Relaxed structures: Rb2ZnPo2

One point defect at a time was put into Rb2ZnPo2: Rb vacancy; Po vacancy. The perfect cell has 30 atoms. In each cell the atoms and the lattice relaxed.

Rb2ZnPo2 (Ibam), relaxed in r2SCAN+rVV10:
{"group": "Ibam", "cell": {"a": 7.621, "b": 14.796, "c": 7.194}, "sites": [["Po", "8j", 0.1887, 0.1057, 0.5], ["Rb", "8j", 0.1837, 0.3597, 0.5], ["Zn", "4a", 0, 0, 0.25]]}

A neutral Rb vacancy in Rb2ZnPo2 (Ibam), 30-atom cell, relaxed in r2SCAN:
29
Lattice="-3.8412 7.4658 -3.6591 -3.8646 -7.4495 -3.6012 -7.7049 -0.0687 14.5197" pbc="T T T"
Zn -7.757 -0.109 -5.506
Po -6.335 1.501 -3.645
Rb -5.178 -2.099 -3.515
Zn -7.729 -0.018 -1.801
Rb -5.267 2.063 -0.062
Rb -6.26 -5.366 0.008
Po -6.321 -1.553 0.018
Po -1.471 1.495 0.005
Po -9.171 1.583 0.008
Po -5.239 5.859 -0.016
Zn -7.731 0.006 1.805
Rb -5.173 -2.069 3.511
Po -9.146 -1.562 3.631
Po -6.273 1.566 3.612
Rb -10.165 2.091 3.642
Rb -6.294 5.365 3.595
Rb -9.142 -5.364 3.672
Zn -7.69 -0.01 5.43
Po -6.235 -1.563 7.221
Rb -9.109 5.343 7.227
Po -10.157 -5.947 7.33
Rb -10.107 -2.131 7.26
Po -13.891 -1.618 7.262
Po -9.136 1.537 7.256
Rb -13.022 2.066 7.322
Zn -7.699 -0.036 9.072
Po -9.096 -1.612 10.856
Rb -10.18 2.034 10.908
Zn -7.752 -0.152 12.773

A neutral Rb vacancy in Rb2ZnPo2 (Ibam), 30-atom cell, relaxed in PBEsol:
29
Lattice="-3.7894 7.3614 -3.6157 -3.8095 -7.3526 -3.5763 -7.5921 -0.0488 14.3769" pbc="T T T"
Zn -7.65 -0.102 -5.45
Po -6.247 1.501 -3.614
Rb -5.114 -2.055 -3.485
Zn -7.621 -0.02 -1.784
Rb -5.193 2.03 -0.066
Rb -6.166 -5.299 -0.002
Po -6.221 -1.544 0.018
Po -1.448 1.505 0.003
Po -9.043 1.575 0.006
Po -5.175 5.768 -0.005
Zn -7.621 0.007 1.785
Rb -5.102 -2.03 3.475
Rb -9.01 -5.299 3.624
Po -9.017 -1.555 3.595
Po -6.18 1.562 3.573
Rb -10.017 2.054 3.599
Rb -6.2 5.303 3.567
Zn -7.577 -0.005 5.373
Po -10.011 -5.847 7.249
Rb -9.963 -2.087 7.193
Po -13.689 -1.595 7.191
Po -6.144 -1.552 7.152
Po -9.007 1.538 7.18
Rb -12.835 2.042 7.244
Rb -8.987 5.288 7.17
Zn -7.587 -0.025 8.98
Po -8.973 -1.587 10.751
Rb -10.029 2.016 10.799
Zn -7.639 -0.131 12.648

A neutral Rb vacancy in Rb2ZnPo2 (Ibam), 30-atom cell, relaxed in r2SCAN+rVV10:
29
Lattice="-3.7955 7.3795 -3.6169 -3.8114 -7.3642 -3.5689 -7.602 -0.0551 14.3664" pbc="T T T"
Zn -7.659 -0.096 -5.447
Po -6.245 1.532 -3.612
Rb -5.116 -2.066 -3.489
Zn -7.622 -0.01 -1.788
Rb -5.196 2.049 -0.062
Rb -6.182 -5.297 0.004
Po -6.2 -1.544 0.012
Po -1.471 1.5 0.003
Po -9.064 1.584 0.007
Po -5.191 5.78 -0.015
Zn -7.622 0.006 1.782
Rb -5.106 -2.043 3.479
Rb -9.016 -5.301 3.628
Po -9.037 -1.562 3.591
Po -6.174 1.571 3.574
Rb -10.033 2.067 3.599
Rb -6.211 5.307 3.56
Zn -7.587 -0.006 5.372
Po -6.14 -1.562 7.147
Po -10.008 -5.855 7.249
Rb -9.979 -2.102 7.185
Po -13.7 -1.607 7.189
Po -9.032 1.541 7.177
Rb -12.846 2.051 7.237
Rb -8.991 5.287 7.157
Zn -7.601 -0.032 8.978
Po -8.999 -1.605 10.75
Rb -10.051 2.02 10.791
Zn -7.654 -0.141 12.643

A neutral Po vacancy in Rb2ZnPo2 (Ibam), 30-atom cell, relaxed in r2SCAN:
29
Lattice="-3.8699 7.5055 -3.5781 -3.9171 -7.5017 -3.5203 -7.7895 -0.0807 14.1998" pbc="T T T"
Zn -7.664 0.054 -4.77
Rb -5.271 -2.231 -3.531
Po -5.21 -5.913 -3.298
Zn -7.733 0.003 -2.275
Po -6.379 -1.576 -0.198
Po -9.171 1.512 -0.243
Rb -5.339 1.998 -0.072
Po -5.622 5.632 -0.085
Rb -6.62 -5.533 0.002
Rb -2.517 -1.937 0.04
Zn -7.821 -0.046 1.618
Rb -6.364 5.384 3.429
Rb -9.241 -5.454 3.545
Rb -5.454 -2.194 3.459
Po -9.28 -1.596 3.479
Po -6.438 1.527 3.488
Rb -10.225 2.072 3.453
Zn -7.826 -0.052 5.296
Rb -10.222 -2.142 7.121
Po -6.366 -1.607 7.102
Po -9.254 1.531 7.14
Rb -9.191 5.351 7.131
Po -10.195 -5.998 7.196
Rb -13.075 2.048 7.196
Po -14.075 -1.569 7.299
Zn -7.765 -0.039 8.908
Po -9.228 -1.563 10.755
Rb -9.98 2.158 10.784
Zn -7.711 -0.051 12.584

A neutral Po vacancy in Rb2ZnPo2 (Ibam), 30-atom cell, relaxed in PBEsol:
29
Lattice="-3.8182 7.4021 -3.539 -3.8661 -7.4031 -3.4905 -7.6834 -0.072 14.0581" pbc="T T T"
Zn -7.557 0.059 -4.738
Rb -5.219 -2.202 -3.496
Po -5.143 -5.833 -3.266
Zn -7.62 0.011 -2.246
Po -6.295 -1.562 -0.201
Po -9.043 1.507 -0.246
Rb -5.257 1.968 -0.058
Po -5.539 5.55 -0.077
Rb -6.528 -5.464 -0.002
Rb -2.479 -1.914 0.048
Zn -7.717 -0.044 1.607
Rb -5.376 -2.151 3.423
Po -9.158 -1.586 3.443
Rb -10.088 2.037 3.416
Rb -6.278 5.327 3.393
Rb -9.12 -5.39 3.503
Po -6.354 1.527 3.455
Zn -7.724 -0.051 5.246
Rb -10.089 -2.102 7.049
Po -6.279 -1.601 7.031
Po -10.056 -5.905 7.114
Po -9.135 1.526 7.068
Rb -12.9 2.019 7.112
Rb -9.069 5.288 7.064
Po -13.89 -1.554 7.229
Zn -7.665 -0.039 8.817
Po -9.111 -1.552 10.646
Rb -9.84 2.129 10.675
Zn -7.61 -0.049 12.448

A neutral Po vacancy in Rb2ZnPo2 (Ibam), 30-atom cell, relaxed in r2SCAN+rVV10:
29
Lattice="-3.8269 7.4181 -3.5435 -3.8474 -7.406 -3.4972 -7.6765 -0.0557 14.084" pbc="T T T"
Zn -7.534 0.097 -4.746
Rb -5.215 -2.203 -3.511
Po -5.154 -5.838 -3.288
Zn -7.592 0.05 -2.246
Po -6.26 -1.55 -0.188
Po -9.038 1.538 -0.229
Rb -5.24 1.993 -0.06
Po -5.523 5.589 -0.064
Rb -6.492 -5.425 0.001
Rb -2.463 -1.972 0.045
Zn -7.697 -0.026 1.617
Rb -5.352 -2.139 3.444
Rb -10.086 2.064 3.432
Rb -6.279 5.334 3.415
Rb -9.088 -5.367 3.516
Po -9.154 -1.578 3.453
Po -6.323 1.549 3.469
Zn -7.71 -0.035 5.257
Po -6.257 -1.594 7.046
Po -10.038 -5.883 7.123
Rb -10.09 -2.103 7.056
Po -9.141 1.547 7.075
Rb -12.897 2.051 7.128
Rb -9.07 5.306 7.075
Po -13.874 -1.542 7.225
Zn -7.663 -0.025 8.83
Po -9.123 -1.552 10.654
Rb -9.906 2.124 10.682
Zn -7.617 -0.036 12.464
